Relaxed structures from a DFT study of the etch step *Ti + *OH + HBr(g) → *Ti-Br + H2O(g) (HBr turning OH into H2O; once the site has reacted with 1 HBr) on bare anatase TiO2(101)

They can include metastable forms, forms that only their symmetry keeps from distorting, and reference structures, such as a clean host or a free molecule. Many lattices were held, and may come from another functional. Learned potentials proposed many of the starting structures, and made any amorphous part.

A slab (1 Br, 1 H, 96 O and 48 Ti atoms), relaxed in r2SCAN+rVV10 with the first 36 atoms held:
146
Lattice="11.3252 0 0 0 10.2475 0 0 0 27.5" pbc="T T F"
O 3.773 1.525 6
O 7.548 1.525 6
O 11.323 1.525 6
O 1.885 6.649 6
O 5.661 6.649 6
O 9.436 6.649 6
O 1.886 3.627 6.66
O 5.661 3.627 6.66
O 9.436 3.627 6.66
O 3.773 8.751 6.66
O 7.548 8.751 6.66
O 11.323 8.751 6.66
Ti 3.774 3.12 6.878
Ti 7.549 3.12 6.878
Ti 11.324 3.12 6.878
Ti 1.886 8.243 6.878
Ti 5.661 8.243 6.878
Ti 9.436 8.243 6.878
Ti 3.773 0.345 7.408
Ti 7.548 0.345 7.408
Ti 11.323 0.345 7.408
O 3.773 5.083 7.402
O 7.548 5.083 7.402
O 11.323 5.083 7.402
Ti 1.885 5.469 7.408
Ti 5.66 5.469 7.408
Ti 9.435 5.469 7.408
O 1.886 10.207 7.402
O 5.661 10.207 7.402
O 9.436 10.207 7.402
O 3.773 2.171 8.378
O 7.549 2.171 8.378
O 11.324 2.171 8.378
O 1.886 7.295 8.378
O 5.661 7.295 8.378
O 9.436 7.295 8.378
O 5.662 5.043 9.448
O 1.887 5.045 9.451
O 9.436 5.045 9.451
O 3.773 10.163 9.452
O 7.551 10.163 9.453
O 11.323 10.159 9.467
Ti 11.32 1.64 10.316
Ti 3.777 1.672 10.321
Ti 7.552 1.671 10.322
Ti 1.885 6.806 10.309
Ti 5.663 6.798 10.319
Ti 9.439 6.797 10.321
O 1.885 2.068 10.37
O 5.662 2.07 10.369
O 9.438 2.067 10.373
O 0 7.196 10.378
O 3.772 7.197 10.371
O 7.55 7.198 10.372
O -0.001 3.568 10.933
O 3.773 3.565 10.939
O 7.55 3.566 10.939
Ti 1.877 3.937 10.979
Ti 9.444 3.949 10.989
Ti 5.663 3.951 10.986
O 1.887 8.688 10.954
O 5.662 8.69 10.951
O 9.437 8.689 10.956
Ti 3.774 9.079 10.994
Ti 7.55 9.077 10.997
Ti 11.322 9.063 11.056
O 3.774 0.613 11.843
O 7.548 0.613 11.845
O 1.879 5.74 11.844
O 5.66 5.736 11.839
O 9.444 5.739 11.844
O 0 0.613 11.857
O 1.882 3.538 12.952
O 5.664 3.539 12.954
O 9.444 3.538 12.952
O 0.001 8.651 13.008
O 3.768 8.661 12.966
O 7.557 8.661 12.968
Ti 11.314 0.146 13.819
Ti 3.783 0.199 13.814
Ti 7.551 0.201 13.817
Ti 5.665 5.328 13.803
Ti 9.438 5.329 13.805
Ti 1.88 5.361 13.756
O 1.884 0.58 13.864
O 5.663 0.582 13.86
O 9.439 0.58 13.861
O 0.002 5.71 13.895
O 3.77 5.719 13.856
O 7.549 5.715 13.858
O 0.002 2.08 14.441
O 3.776 2.078 14.424
O 7.549 2.078 14.428
Ti 1.873 2.45 14.449
O 5.663 7.208 14.42
Ti 5.662 2.485 14.479
Ti 9.446 2.475 14.473
O 1.888 7.197 14.475
O 9.435 7.196 14.471
Ti 3.778 7.606 14.491
Ti 7.55 7.608 14.496
Ti 11.318 7.566 14.662
O 1.897 4.239 15.329
O 5.656 4.24 15.34
O 9.424 4.235 15.334
O 3.772 9.371 15.356
O 7.548 9.368 15.358
O 11.314 9.378 15.389
O 1.914 2.012 16.44
O 5.657 1.995 16.432
O 9.434 1.997 16.418
O 3.836 7.139 16.436
O 7.515 7.131 16.441
O 11.313 7.142 16.538
Ti 1.853 3.965 17.217
O 11.322 4.256 17.338
Ti 5.654 3.825 17.386
Ti 9.427 3.853 17.359
O 3.774 4.217 17.375
O 7.539 4.225 17.363
Ti 11.292 8.902 17.411
Ti 3.787 8.959 17.398
Ti 7.55 8.958 17.405
O 9.43 9.343 17.419
O 1.878 9.383 17.382
O 5.651 9.351 17.412
Ti 1.866 1.001 17.882
Ti 5.661 1.062 17.939
Ti 9.441 1.074 17.929
Ti 3.8 6.184 17.932
Ti 7.537 6.181 17.942
O 1.915 5.706 18.031
O 7.545 0.561 18.145
O 9.403 5.688 18.129
O -0.001 0.577 18.153
O 3.753 0.568 18.161
O 5.66 5.659 18.18
Ti 11.298 6.133 18.293
O 1.803 2.713 18.84
O 5.657 2.66 18.804
O 9.442 2.68 18.778
O 3.752 7.787 18.803
O 7.54 7.787 18.81
O 11.316 7.845 18.891
H 1.256 3.086 19.562
Br 0.142 5.067 20.53

A slab (2 Br, 2 H, 96 O and 48 Ti atoms), relaxed in r2SCAN+rVV10 with the first 36 atoms held:
148
Lattice="11.3252 0 0 0 10.2475 0 0 0 30" pbc="T T F"
O 3.773 1.525 6
O 7.548 1.525 6
O 11.323 1.525 6
O 1.885 6.649 6
O 5.661 6.649 6
O 9.436 6.649 6
O 1.886 3.627 6.66
O 5.661 3.627 6.66
O 9.436 3.627 6.66
O 3.773 8.751 6.66
O 7.548 8.751 6.66
O 11.323 8.751 6.66
Ti 3.774 3.12 6.878
Ti 7.549 3.12 6.878
Ti 11.324 3.12 6.878
Ti 1.886 8.243 6.878
Ti 5.661 8.243 6.878
Ti 9.436 8.243 6.878
Ti 3.773 0.345 7.408
Ti 7.548 0.345 7.408
Ti 11.323 0.345 7.408
O 3.773 5.083 7.402
O 7.548 5.083 7.402
O 11.323 5.083 7.402
Ti 1.885 5.469 7.408
Ti 5.66 5.469 7.408
Ti 9.435 5.469 7.408
O 1.886 10.207 7.402
O 5.661 10.207 7.402
O 9.436 10.207 7.402
O 3.773 2.171 8.378
O 7.549 2.171 8.378
O 11.324 2.171 8.378
O 1.886 7.295 8.378
O 5.661 7.295 8.378
O 9.436 7.295 8.378
O 5.661 5.042 9.449
O 1.887 5.043 9.452
O 9.436 5.044 9.45
O 3.773 10.163 9.452
O 7.55 10.163 9.452
O 11.323 10.16 9.466
Ti 11.32 1.643 10.315
Ti 3.776 1.672 10.321
Ti 7.55 1.671 10.322
Ti 1.884 6.801 10.307
Ti 5.662 6.798 10.32
Ti 9.437 6.796 10.32
O 1.884 2.068 10.369
O 5.661 2.07 10.369
O 9.437 2.067 10.373
O 0 7.195 10.376
O 3.771 7.196 10.371
O 7.549 7.197 10.371
O 3.772 3.564 10.94
O 7.55 3.565 10.94
O 11.324 3.567 10.933
O 1.886 8.688 10.95
O 5.66 8.69 10.948
Ti 1.877 3.935 10.985
Ti 9.443 3.949 10.989
Ti 5.662 3.951 10.987
O 9.437 8.689 10.953
Ti 3.773 9.077 10.995
Ti 7.55 9.077 10.996
Ti 11.323 9.062 11.049
O 3.771 0.615 11.844
O 7.546 0.613 11.843
O 1.878 5.737 11.843
O 5.66 5.738 11.838
O 9.442 5.74 11.843
O 0.002 0.613 11.856
O 1.88 3.532 12.961
O 5.657 3.541 12.954
O 9.448 3.541 12.95
O 0.001 8.651 13.002
O 3.766 8.663 12.964
O 7.557 8.662 12.967
Ti 3.781 0.204 13.812
Ti 7.55 0.202 13.815
Ti 11.315 0.154 13.813
Ti 5.663 5.331 13.804
Ti 9.435 5.333 13.803
Ti 1.88 5.353 13.754
O 1.883 0.584 13.87
O 5.661 0.585 13.86
O 9.438 0.584 13.858
O 0.002 5.712 13.889
O 3.769 5.72 13.852
O 7.548 5.718 13.856
O 3.774 2.077 14.436
O 7.548 2.084 14.414
O 5.662 7.211 14.418
O 0 2.078 14.455
Ti 1.875 2.449 14.477
Ti 5.664 2.487 14.478
Ti 9.445 2.479 14.471
O 1.887 7.197 14.473
O 9.434 7.199 14.467
Ti 3.775 7.607 14.488
Ti 7.548 7.609 14.495
Ti 11.32 7.568 14.643
O 1.897 4.245 15.331
O 5.655 4.245 15.341
O 9.425 4.241 15.332
O 3.768 9.372 15.352
O 7.547 9.371 15.356
O 11.316 9.377 15.379
O 5.677 2.006 16.428
O 9.403 2.01 16.411
O 3.835 7.145 16.432
O 7.515 7.134 16.442
O 1.916 2.023 16.475
O 11.309 7.148 16.532
Ti 1.855 3.966 17.22
O 11.321 4.272 17.333
Ti 5.653 3.835 17.386
Ti 9.432 3.864 17.356
O 3.774 4.228 17.374
O 7.54 4.234 17.368
Ti 11.286 8.919 17.387
Ti 3.79 8.974 17.386
Ti 7.548 8.957 17.406
O 9.423 9.344 17.407
O 1.877 9.401 17.385
O 5.654 9.355 17.4
Ti 1.86 0.999 17.937
Ti 5.666 1.068 17.93
Ti 9.426 1.083 17.918
Ti 3.797 6.197 17.93
Ti 7.537 6.184 17.942
O 1.915 5.72 18.033
O 3.772 0.583 18.132
O 11.302 0.594 18.101
O 9.407 5.699 18.129
O 7.543 0.559 18.157
O 5.659 5.667 18.181
Ti 11.304 6.156 18.272
O 5.65 2.665 18.804
O 9.451 2.687 18.773
O 1.794 2.757 18.85
O 3.749 7.803 18.797
O 7.54 7.79 18.813
O 0.008 7.868 18.882
H 1.221 3.141 19.547
Br 0.148 5.077 20.532
Br 1.801 10.225 20.768
H 2.44 1.151 21.266

A slab (2 Br, 2 H, 96 O and 48 Ti atoms), relaxed in r2SCAN+rVV10 with the first 36 atoms held:
148
Lattice="11.3252 0 0 0 10.2475 0 0 0 30" pbc="T T F"
O 3.773 1.525 6
O 7.548 1.525 6
O 11.323 1.525 6
O 1.885 6.649 6
O 5.661 6.649 6
O 9.436 6.649 6
O 1.886 3.627 6.66
O 5.661 3.627 6.66
O 9.436 3.627 6.66
O 3.773 8.751 6.66
O 7.548 8.751 6.66
O 11.323 8.751 6.66
Ti 3.774 3.12 6.878
Ti 7.549 3.12 6.878
Ti 11.324 3.12 6.878
Ti 1.886 8.243 6.878
Ti 5.661 8.243 6.878
Ti 9.436 8.243 6.878
Ti 3.773 0.345 7.408
Ti 7.548 0.345 7.408
Ti 11.323 0.345 7.408
O 3.773 5.083 7.402
O 7.548 5.083 7.402
O 11.323 5.083 7.402
Ti 1.885 5.469 7.408
Ti 5.66 5.469 7.408
Ti 9.435 5.469 7.408
O 1.886 10.207 7.402
O 5.661 10.207 7.402
O 9.436 10.207 7.402
O 3.773 2.171 8.378
O 7.549 2.171 8.378
O 11.324 2.171 8.378
O 1.886 7.295 8.378
O 5.661 7.295 8.378
O 9.436 7.295 8.378
O 1.886 5.036 9.456
O 5.659 5.041 9.451
O 9.437 5.043 9.453
O 3.774 10.167 9.454
O 7.551 10.166 9.45
O 11.322 10.163 9.467
Ti 11.318 1.646 10.316
Ti 3.778 1.674 10.32
Ti 7.55 1.674 10.32
Ti 1.884 6.797 10.293
Ti 5.663 6.799 10.319
Ti 9.438 6.796 10.32
O 1.884 2.071 10.366
O 5.661 2.074 10.37
O 9.437 2.071 10.374
O 0.002 7.193 10.378
O 3.77 7.194 10.375
O 7.55 7.199 10.368
O -0.001 3.567 10.944
O 1.886 8.687 10.942
O 5.66 8.691 10.944
O 9.439 8.69 10.949
O 3.772 3.565 10.95
O 7.55 3.566 10.951
Ti 1.877 3.922 11.004
Ti 5.662 3.954 10.994
Ti 9.443 3.951 10.997
Ti 3.771 9.076 10.998
Ti 7.551 9.077 10.993
Ti 0.001 9.063 11.05
O 3.76 0.625 11.848
O 7.546 0.617 11.839
O 1.878 5.732 11.835
O 5.669 5.74 11.838
O 9.438 5.742 11.844
O 0.012 0.621 11.858
O 1.879 3.523 13.002
O 5.645 3.547 12.965
O 9.457 3.546 12.962
O 0.004 8.665 12.994
O 3.765 8.678 12.956
O 7.557 8.671 12.958
Ti 1.881 5.359 13.715
Ti 3.781 0.223 13.809
Ti 7.552 0.215 13.807
Ti 11.313 0.172 13.814
Ti 5.663 5.34 13.807
Ti 9.437 5.339 13.808
O 3.769 5.731 13.833
O 1.883 0.611 13.904
O 5.657 0.607 13.855
O 9.441 0.602 13.855
O 0.005 5.718 13.878
O 7.55 5.717 13.864
O 7.548 2.099 14.402
O 5.664 7.221 14.404
O 9.436 7.209 14.449
O 0.002 2.083 14.508
O 3.77 2.078 14.506
Ti 5.664 2.499 14.495
Ti 9.441 2.49 14.492
O 1.887 7.209 14.451
Ti 3.772 7.609 14.475
Ti 7.551 7.619 14.488
Ti 1.871 2.443 14.575
Ti 0.001 7.575 14.626
O 1.914 4.304 15.334
O 9.442 4.257 15.344
O 3.769 9.378 15.334
O 7.55 9.381 15.339
O 5.637 4.267 15.35
O 11.314 9.382 15.366
O 5.743 2.036 16.434
O 9.363 2.026 16.425
O 7.522 7.143 16.434
O 3.838 7.155 16.411
O 11.303 7.154 16.513
O 1.876 2.138 16.642
Ti 1.877 4.003 17.144
Ti 3.836 9.002 17.344
Ti 5.659 3.858 17.395
Ti 9.445 3.878 17.372
O 3.771 4.249 17.42
O 7.541 4.242 17.385
O 0.014 4.265 17.387
Ti 11.246 8.921 17.367
Ti 7.552 8.955 17.399
O 1.869 9.407 17.372
O 5.678 9.363 17.353
O 9.411 9.357 17.37
Ti 5.678 1.086 17.931
Ti 9.4 1.1 17.936
Ti 3.794 6.239 17.932
Ti 7.545 6.191 17.938
O 3.81 0.605 18.024
O 1.917 5.787 18.037
O 11.268 0.608 18.077
Ti 1.829 0.845 18.104
O 9.412 5.711 18.116
O 7.542 0.551 18.19
O 5.664 5.69 18.174
Ti 0 6.178 18.261
O 5.616 2.681 18.81
O 9.449 2.702 18.786
O 7.544 7.799 18.806
O 3.795 7.85 18.77
O 11.289 7.886 18.859
O 1.854 3.048 19.094
H 2.646 3.009 19.654
H 1.144 3.488 19.664
Br 1.964 0.358 20.497
Br 0.1 5.138 20.561

A slab (2 Br, 2 H, 96 O and 48 Ti atoms), relaxed in r2SCAN+rVV10 with the first 36 atoms held:
148
Lattice="11.3252 0 0 0 10.2475 0 0 0 30" pbc="T T F"
O 3.773 1.525 6
O 7.548 1.525 6
O 11.323 1.525 6
O 1.885 6.649 6
O 5.661 6.649 6
O 9.436 6.649 6
O 1.886 3.627 6.66
O 5.661 3.627 6.66
O 9.436 3.627 6.66
O 3.773 8.751 6.66
O 7.548 8.751 6.66
O 11.323 8.751 6.66
Ti 3.774 3.12 6.878
Ti 7.549 3.12 6.878
Ti 11.324 3.12 6.878
Ti 1.886 8.243 6.878
Ti 5.661 8.243 6.878
Ti 9.436 8.243 6.878
Ti 3.773 0.345 7.408
Ti 7.548 0.345 7.408
Ti 11.323 0.345 7.408
O 3.773 5.083 7.402
O 7.548 5.083 7.402
O 11.323 5.083 7.402
Ti 1.885 5.469 7.408
Ti 5.66 5.469 7.408
Ti 9.435 5.469 7.408
O 1.886 10.207 7.402
O 5.661 10.207 7.402
O 9.436 10.207 7.402
O 3.773 2.171 8.378
O 7.549 2.171 8.378
O 11.324 2.171 8.378
O 1.886 7.295 8.378
O 5.661 7.295 8.378
O 9.436 7.295 8.378
O 1.887 5.044 9.448
O 5.662 5.043 9.448
O 9.436 5.043 9.448
O 3.773 10.158 9.457
O 7.549 10.161 9.454
O 11.324 10.158 9.462
Ti 11.321 1.649 10.317
Ti 3.778 1.659 10.318
Ti 7.55 1.668 10.322
Ti 1.887 6.805 10.306
Ti 5.663 6.796 10.319
Ti 9.437 6.796 10.319
O 1.886 2.065 10.369
O 5.661 2.066 10.37
O 9.438 2.064 10.372
O 0 7.196 10.373
O 3.772 7.195 10.371
O 7.549 7.197 10.371
O -0.001 3.565 10.928
O 3.774 3.563 10.933
O 7.55 3.564 10.934
Ti 1.883 3.935 10.975
Ti 5.66 3.948 10.986
Ti 9.441 3.947 10.985
O 1.886 8.686 10.954
O 5.661 8.688 10.954
O 9.437 8.688 10.956
Ti 3.774 9.071 11.015
Ti 7.548 9.076 10.999
Ti 11.321 9.066 11.031
O 3.774 0.607 11.846
O 7.548 0.611 11.844
O 1.883 5.74 11.839
O 5.657 5.737 11.84
O 9.441 5.736 11.84
O 0.001 0.608 11.851
O 1.884 3.538 12.943
O 5.663 3.538 12.95
O 9.442 3.536 12.948
O 0.003 8.647 12.997
O 3.769 8.647 12.987
O 7.552 8.658 12.97
Ti 1.885 5.363 13.749
Ti 3.784 0.176 13.813
Ti 7.549 0.199 13.818
Ti 11.315 0.164 13.816
Ti 5.663 5.329 13.802
Ti 9.437 5.329 13.8
O 1.886 0.575 13.864
O 5.662 0.577 13.861
O 9.439 0.58 13.858
O 0.001 5.717 13.875
O 3.77 5.718 13.865
O 7.549 5.718 13.854
O 0.003 2.076 14.434
O 3.777 2.078 14.41
O 7.549 2.078 14.422
Ti 1.884 2.447 14.439
O 5.662 7.201 14.446
Ti 5.657 2.48 14.474
Ti 9.441 2.476 14.471
O 1.886 7.192 14.49
O 9.435 7.199 14.456
Ti 7.548 7.606 14.499
Ti 3.779 7.592 14.557
Ti 11.316 7.583 14.598
O 1.886 4.24 15.315
O 5.659 4.237 15.332
O 9.429 4.237 15.327
O 3.777 9.373 15.365
O 7.548 9.37 15.359
O 11.313 9.374 15.374
O 1.929 2.019 16.426
O 5.656 2 16.424
O 9.432 2.001 16.417
O 7.542 7.137 16.443
O 3.825 7.138 16.494
O 11.285 7.141 16.517
Ti 1.875 3.972 17.199
O 7.547 4.233 17.35
O 11.321 4.256 17.325
Ti 5.655 3.845 17.369
Ti 9.434 3.851 17.358
O 3.77 4.238 17.351
Ti 11.294 8.935 17.406
Ti 3.792 8.95 17.398
Ti 7.544 8.966 17.409
O 1.879 9.394 17.366
O 5.655 9.363 17.413
O 9.43 9.355 17.415
Ti 1.884 1.006 17.868
Ti 5.658 1.079 17.938
Ti 9.438 1.078 17.93
Ti 7.546 6.185 17.942
O 1.892 5.723 18.004
O 0.002 0.582 18.146
O 7.546 0.571 18.15
O 9.413 5.682 18.146
Ti 3.795 6.184 18.074
O 3.755 0.588 18.156
O 5.677 5.676 18.155
Ti 11.298 6.171 18.151
O 1.794 2.718 18.821
O 5.661 2.683 18.791
O 9.451 2.685 18.78
O 3.751 7.847 18.834
O 7.541 7.793 18.812
O 0.006 7.849 18.862
H 1.22 3.063 19.532
Br 0.175 5.069 20.566
H 2.093 5.202 20.67
Br 3.648 5.183 20.664

A slab (2 Br, 2 H, 96 O and 48 Ti atoms), relaxed in r2SCAN+rVV10 with the first 36 atoms held:
148
Lattice="11.3252 0 0 0 10.2475 0 0 0 30" pbc="T T F"
O 3.773 1.525 6
O 7.548 1.525 6
O 11.323 1.525 6
O 1.885 6.649 6
O 5.661 6.649 6
O 9.436 6.649 6
O 1.886 3.627 6.66
O 5.661 3.627 6.66
O 9.436 3.627 6.66
O 3.773 8.751 6.66
O 7.548 8.751 6.66
O 11.323 8.751 6.66
Ti 3.774 3.12 6.878
Ti 7.549 3.12 6.878
Ti 11.324 3.12 6.878
Ti 1.886 8.243 6.878
Ti 5.661 8.243 6.878
Ti 9.436 8.243 6.878
Ti 3.773 0.345 7.408
Ti 7.548 0.345 7.408
Ti 11.323 0.345 7.408
O 3.773 5.083 7.402
O 7.548 5.083 7.402
O 11.323 5.083 7.402
Ti 1.885 5.469 7.408
Ti 5.66 5.469 7.408
Ti 9.435 5.469 7.408
O 1.886 10.207 7.402
O 5.661 10.207 7.402
O 9.436 10.207 7.402
O 3.773 2.171 8.378
O 7.549 2.171 8.378
O 11.324 2.171 8.378
O 1.886 7.295 8.378
O 5.661 7.295 8.378
O 9.436 7.295 8.378
O 5.661 5.04 9.448
O 1.887 5.04 9.454
O 9.437 5.042 9.45
O 3.773 10.163 9.451
O 7.551 10.163 9.451
O 11.323 10.16 9.465
Ti 11.321 1.639 10.314
Ti 3.776 1.674 10.317
Ti 7.552 1.67 10.32
Ti 1.884 6.796 10.308
Ti 5.665 6.796 10.319
Ti 9.439 6.794 10.32
O 1.886 2.067 10.37
O 5.661 2.069 10.368
O 9.438 2.065 10.373
O 0.001 7.192 10.377
O 3.771 7.193 10.37
O 7.549 7.195 10.37
O 0 3.565 10.935
O 3.773 3.562 10.942
O 7.55 3.564 10.94
O 1.886 8.686 10.944
O 5.661 8.688 10.945
Ti 1.876 3.933 10.993
Ti 5.663 3.95 10.987
Ti 9.444 3.946 10.99
O 9.437 8.687 10.951
Ti 3.771 9.071 10.988
Ti 7.55 9.074 10.994
Ti 11.323 9.059 11.052
O 3.77 0.613 11.843
O 7.546 0.611 11.841
O 1.877 5.734 11.846
O 5.662 5.735 11.837
O 9.442 5.737 11.843
O 0.006 0.612 11.856
O 1.882 3.527 12.971
O 5.659 3.538 12.955
O 9.449 3.537 12.952
O 0.004 8.65 12.998
O 3.765 8.658 12.956
O 7.558 8.66 12.963
Ti 11.316 0.15 13.811
Ti 3.78 0.21 13.793
Ti 7.552 0.202 13.811
Ti 1.877 5.343 13.76
Ti 5.668 5.327 13.802
Ti 9.437 5.329 13.804
O 3.769 5.714 13.849
O 1.886 0.58 13.879
O 5.66 0.584 13.859
O 9.44 0.584 13.856
O 0.002 5.706 13.892
O 7.549 5.713 13.857
O 3.776 2.073 14.441
O 7.549 2.082 14.413
O 5.663 7.208 14.41
O 0.003 2.076 14.457
Ti 1.871 2.446 14.497
Ti 5.664 2.485 14.482
Ti 9.445 2.475 14.475
O 1.889 7.192 14.473
O 9.435 7.196 14.462
Ti 3.775 7.593 14.472
Ti 7.551 7.609 14.492
Ti 11.32 7.563 14.652
O 1.897 4.244 15.341
O 5.65 4.247 15.34
O 9.421 4.24 15.333
O 3.775 9.363 15.339
O 7.55 9.369 15.35
O 11.308 9.375 15.375
O 5.692 2.016 16.428
O 9.411 2.01 16.416
O 3.85 7.14 16.43
O 7.513 7.135 16.44
O 1.906 2.028 16.496
O 11.311 7.147 16.526
Ti 1.848 3.961 17.236
O 11.318 4.272 17.339
Ti 3.798 9.004 17.319
Ti 5.646 3.846 17.388
Ti 9.425 3.867 17.358
O 7.531 4.243 17.368
O 3.771 4.253 17.376
Ti 11.288 8.92 17.385
Ti 7.556 8.96 17.401
O 1.876 9.414 17.351
O 5.66 9.352 17.388
O 9.427 9.352 17.396
Ti 5.677 1.076 17.93
Ti 9.432 1.086 17.927
Ti 3.787 6.212 17.936
Ti 7.532 6.19 17.945
Ti 1.858 0.99 17.964
O 1.911 5.723 18.045
O 3.786 0.582 18.079
O 11.304 0.592 18.127
O 9.4 5.701 18.128
O 7.547 0.56 18.16
O 5.649 5.684 18.193
Ti 11.298 6.151 18.285
O 5.642 2.673 18.8
O 9.44 2.694 18.775
O 3.688 7.848 18.797
O 7.545 7.798 18.811
O 1.804 2.754 18.862
O 11.322 7.867 18.87
H 1.3 3.136 19.609
H 2.782 8.861 19.95
Br 0.131 5.106 20.54
Br 2.093 9.965 20.637

A slab (2 Br, 2 H, 96 O and 48 Ti atoms), relaxed in r2SCAN+rVV10 with the first 36 atoms held:
148
Lattice="11.3252 0 0 0 10.2475 0 0 0 30" pbc="T T F"
O 3.773 1.525 6
O 7.548 1.525 6
O 11.323 1.525 6
O 1.885 6.649 6
O 5.661 6.649 6
O 9.436 6.649 6
O 1.886 3.627 6.66
O 5.661 3.627 6.66
O 9.436 3.627 6.66
O 3.773 8.751 6.66
O 7.548 8.751 6.66
O 11.323 8.751 6.66
Ti 3.774 3.12 6.878
Ti 7.549 3.12 6.878
Ti 11.324 3.12 6.878
Ti 1.886 8.243 6.878
Ti 5.661 8.243 6.878
Ti 9.436 8.243 6.878
Ti 3.773 0.345 7.408
Ti 7.548 0.345 7.408
Ti 11.323 0.345 7.408
O 3.773 5.083 7.402
O 7.548 5.083 7.402
O 11.323 5.083 7.402
Ti 1.885 5.469 7.408
Ti 5.66 5.469 7.408
Ti 9.435 5.469 7.408
O 1.886 10.207 7.402
O 5.661 10.207 7.402
O 9.436 10.207 7.402
O 3.773 2.171 8.378
O 7.549 2.171 8.378
O 11.324 2.171 8.378
O 1.886 7.295 8.378
O 5.661 7.295 8.378
O 9.436 7.295 8.378
O 1.887 5.044 9.448
O 5.662 5.043 9.448
O 9.436 5.044 9.448
O 3.773 10.159 9.456
O 7.55 10.161 9.452
O 11.324 10.157 9.466
Ti 11.321 1.638 10.314
Ti 3.777 1.663 10.32
Ti 7.551 1.669 10.321
Ti 1.885 6.807 10.305
Ti 5.663 6.797 10.319
Ti 9.438 6.796 10.319
O 1.886 2.064 10.368
O 5.661 2.066 10.369
O 9.438 2.063 10.372
O 0 7.195 10.376
O 3.772 7.195 10.372
O 7.549 7.196 10.371
O -0.001 3.566 10.927
O 3.773 3.562 10.934
O 7.55 3.563 10.934
Ti 1.879 3.933 10.973
Ti 5.661 3.948 10.983
Ti 9.444 3.944 10.984
O 1.886 8.685 10.955
O 5.66 8.688 10.953
O 9.436 8.688 10.956
Ti 3.773 9.074 11.008
Ti 7.549 9.077 10.997
Ti 11.321 9.061 11.055
O 3.772 0.608 11.847
O 7.548 0.612 11.843
O 1.88 5.739 11.839
O 5.658 5.736 11.84
O 9.443 5.737 11.841
O 0.003 0.611 11.855
O 1.883 3.536 12.945
O 5.661 3.537 12.948
O 9.444 3.536 12.945
O 0.003 8.649 13.005
O 3.769 8.65 12.982
O 7.552 8.659 12.968
Ti 1.881 5.365 13.743
Ti 11.316 0.145 13.817
Ti 3.783 0.183 13.818
Ti 7.552 0.198 13.818
Ti 5.661 5.329 13.798
Ti 9.438 5.33 13.797
O 1.886 0.573 13.869
O 5.661 0.577 13.858
O 9.439 0.577 13.857
O 0.002 5.711 13.89
O 3.77 5.717 13.862
O 7.548 5.714 13.858
O 0.003 2.078 14.433
O 3.774 2.075 14.418
O 7.549 2.078 14.419
Ti 1.877 2.446 14.44
O 5.661 7.201 14.439
Ti 5.659 2.477 14.469
Ti 9.447 2.472 14.465
O 1.887 7.194 14.48
O 9.435 7.196 14.457
Ti 3.779 7.598 14.533
Ti 7.55 7.605 14.494
Ti 11.318 7.565 14.658
O 1.896 4.241 15.317
O 5.651 4.233 15.332
O 9.428 4.231 15.325
O 3.778 9.369 15.368
O 7.55 9.372 15.358
O 11.313 9.379 15.387
O 1.913 2.02 16.441
O 5.658 1.991 16.42
O 9.434 1.992 16.41
O 7.536 7.144 16.431
O 3.813 7.136 16.481
O 11.3 7.148 16.532
Ti 1.856 3.971 17.19
Ti 9.429 3.849 17.343
O 0.001 4.235 17.338
Ti 5.655 3.836 17.357
O 3.765 4.218 17.379
O 7.542 4.215 17.352
Ti 3.793 8.946 17.409
Ti 11.293 8.902 17.408
Ti 7.549 8.961 17.405
O 9.434 9.346 17.427
O 1.882 9.385 17.379
O 5.651 9.354 17.418
Ti 1.873 0.994 17.875
Ti 5.661 1.071 17.934
Ti 9.441 1.076 17.925
Ti 7.546 6.181 17.922
O 1.895 5.712 18.023
Ti 3.794 6.177 18.02
O 7.545 0.566 18.144
O 5.675 5.675 18.111
O 9.407 5.687 18.09
O 0.008 0.59 18.156
O 3.752 0.582 18.167
Ti 11.301 6.132 18.287
O 5.648 2.672 18.789
O 9.445 2.681 18.772
O 3.763 7.812 18.837
O 7.539 7.781 18.804
O 1.824 2.731 18.878
O 0.006 7.845 18.886
H 1.095 3.027 19.462
H 3.204 3.797 20.109
Br 0.02 5.064 20.52
Br 3.787 4.975 20.695
